Relaxed structures: TaNb6

In TaNb6, every Nb atom was replaced by Ti, V or Hf. Each began in the structure of TaNb6, and the atoms and the lattice relaxed within its symmetry.

TaNb6 (I4/mmm), relaxed in mBEEF (VASP):
{"group": "I4/mmm", "cell": {"a": 3.266, "c": 22.951}, "sites": [["Nb", "4e", 0, 0, 0.1426], ["Nb", "4e", 0, 0, 0.2858], ["Nb", "4e", 0, 0, 0.4287], ["Ta", "2a", 0, 0, 0]]}

TaNb6 (I4/mmm), relaxed in r2SCAN+SOC (our DFT code):
{"group": "I4/mmm", "cell": {"a": 3.303, "c": 23.14}, "sites": [["Nb", "4e", 0, 0, 0.1427], ["Nb", "4e", 0, 0, 0.2858], ["Nb", "4e", 0, 0, 0.4282], ["Ta", "2a", 0, 0, 0]]}

TaNb6 (I4/mmm), relaxed in HISS (our DFT code):
{"group": "I4/mmm", "cell": {"a": 3.295, "c": 23.055}, "sites": [["Nb", "4e", 0, 0, 0.1429], ["Nb", "4e", 0, 0, 0.2859], ["Nb", "4e", 0, 0, 0.4275], ["Ta", "2a", 0, 0, 0]]}

TaTi6 (I4/mmm), unstable to distortion according to a learned potential, relaxed in PBEsol (our DFT code):
{"group": "I4/mmm", "cell": {"a": 3.363, "c": 20.634}, "sites": [["Ta", "2a", 0, 0, 0], ["Ti", "4e", 0, 0, 0.1442], ["Ti", "4e", 0, 0, 0.2847], ["Ti", "4e", 0, 0, 0.4293]]}

TaTi6 (I4/mmm), unstable to distortion according to a learned potential, relaxed in HSE06 (our DFT code):
{"group": "I4/mmm", "cell": {"a": 3.413, "c": 20.985}, "sites": [["Ta", "2a", 0, 0, 0], ["Ti", "4e", 0, 0, 0.1438], ["Ti", "4e", 0, 0, 0.2801], ["Ti", "4e", 0, 0, 0.4346]]}

TaTi6 (I4/mmm), unstable to distortion according to a learned potential, relaxed in HISS (our DFT code):
{"group": "I4/mmm", "cell": {"a": 3.395, "c": 21.2}, "sites": [["Ta", "2a", 0, 0, 0], ["Ti", "4e", 0, 0, 0.1441], ["Ti", "4e", 0, 0, 0.28], ["Ti", "4e", 0, 0, 0.4346]]}

TaV6 (I4/mmm), relaxed in PBEsol (our DFT code):
{"group": "I4/mmm", "cell": {"a": 3.009, "c": 21.131}, "sites": [["Ta", "2a", 0, 0, 0], ["V", "4e", 0, 0, 0.1463], ["V", "4e", 0, 0, 0.2841], ["V", "4e", 0, 0, 0.4208]]}

TaV6 (I4/mmm), relaxed in HSE06 (our DFT code):
{"group": "I4/mmm", "cell": {"a": 3.031, "c": 21.043}, "sites": [["Ta", "2a", 0, 0, 0], ["V", "4e", 0, 0, 0.1473], ["V", "4e", 0, 0, 0.2837], ["V", "4e", 0, 0, 0.4184]]}

TaV6 (I4/mmm), relaxed in HISS (our DFT code) (doubtful: it relaxed to a cell whose proportions differ from the given one's by over 8%):
{"group": "I4/mmm", "cell": {"a": 3.131, "c": 19.82}, "sites": [["Ta", "2a", 0, 0, 0], ["V", "4e", 0, 0, 0.149], ["V", "4e", 0, 0, 0.2823], ["V", "4e", 0, 0, 0.417]]}

TaHf6 (I4/mmm), relaxed in PBEsol (our DFT code):
{"group": "I4/mmm", "cell": {"a": 3.122, "c": 30.188}, "sites": [["Hf", "4e", 0, 0, 0.1404], ["Hf", "4e", 0, 0, 0.2866], ["Hf", "4e", 0, 0, 0.4329], ["Ta", "2a", 0, 0, 0]]}

TaHf6 (I4/mmm), relaxed in mBEEF (VASP):
{"group": "I4/mmm", "cell": {"a": 3.114, "c": 30.036}, "sites": [["Hf", "4e", 0, 0, 0.1402], ["Hf", "4e", 0, 0, 0.2866], ["Hf", "4e", 0, 0, 0.4333], ["Ta", "2a", 0, 0, 0]]}

TaHf6 (I4/mmm), relaxed in r2SCAN+SOC (our DFT code):
{"group": "I4/mmm", "cell": {"a": 3.146, "c": 30.794}, "sites": [["Hf", "4e", 0, 0, 0.1402], ["Hf", "4e", 0, 0, 0.2865], ["Hf", "4e", 0, 0, 0.4328], ["Ta", "2a", 0, 0, 0]]}

TaHf6 (I4/mmm), relaxed in HSE06 (our DFT code):
{"group": "I4/mmm", "cell": {"a": 3.158, "c": 31.251}, "sites": [["Hf", "4e", 0, 0, 0.1403], ["Hf", "4e", 0, 0, 0.2863], ["Hf", "4e", 0, 0, 0.4331], ["Ta", "2a", 0, 0, 0]]}

TaHf6 (I4/mmm), relaxed in HISS (our DFT code):
{"group": "I4/mmm", "cell": {"a": 3.16, "c": 31.294}, "sites": [["Hf", "4e", 0, 0, 0.1402], ["Hf", "4e", 0, 0, 0.2863], ["Hf", "4e", 0, 0, 0.433], ["Ta", "2a", 0, 0, 0]]}

TaV6 (I4/mmm), held on the lattice of TaNb6, relaxed in r2SCAN (our DFT code):
{"group": "I4/mmm", "cell": {"a": 3.303, "c": 23.14}, "sites": [["Ta", "2a", 0, 0, 0], ["V", "4e", 0, 0, 0.1464], ["V", "4e", 0, 0, 0.2844], ["V", "4e", 0, 0, 0.421]]}

TaV6 (I4/mmm), held on the lattice of TaNb6, relaxed in PBEsol (our DFT code):
{"group": "I4/mmm", "cell": {"a": 3.269, "c": 22.966}, "sites": [["Ta", "2a", 0, 0, 0], ["V", "4e", 0, 0, 0.146], ["V", "4e", 0, 0, 0.2844], ["V", "4e", 0, 0, 0.4218]]}

TaV6 (I4/mmm), held on the lattice of TaNb6, relaxed in HSE06 (our DFT code):
{"group": "I4/mmm", "cell": {"a": 3.288, "c": 23.093}, "sites": [["Ta", "2a", 0, 0, 0], ["V", "4e", 0, 0, 0.1504], ["V", "4e", 0, 0, 0.2822], ["V", "4e", 0, 0, 0.4165]]}

TaV6 (I4/mmm), held on the lattice of TaNb6, relaxed in HISS (our DFT code) (doubtful: this method may have relaxed the cell to another structure than the given one):
{"group": "I4/mmm", "cell": {"a": 3.295, "c": 23.051}, "sites": [["Ta", "2a", 0, 0, 0], ["V", "4e", 0, 0, 0.1531], ["V", "4e", 0, 0, 0.2743], ["V", "4e", 0, 0, 0.416]]}
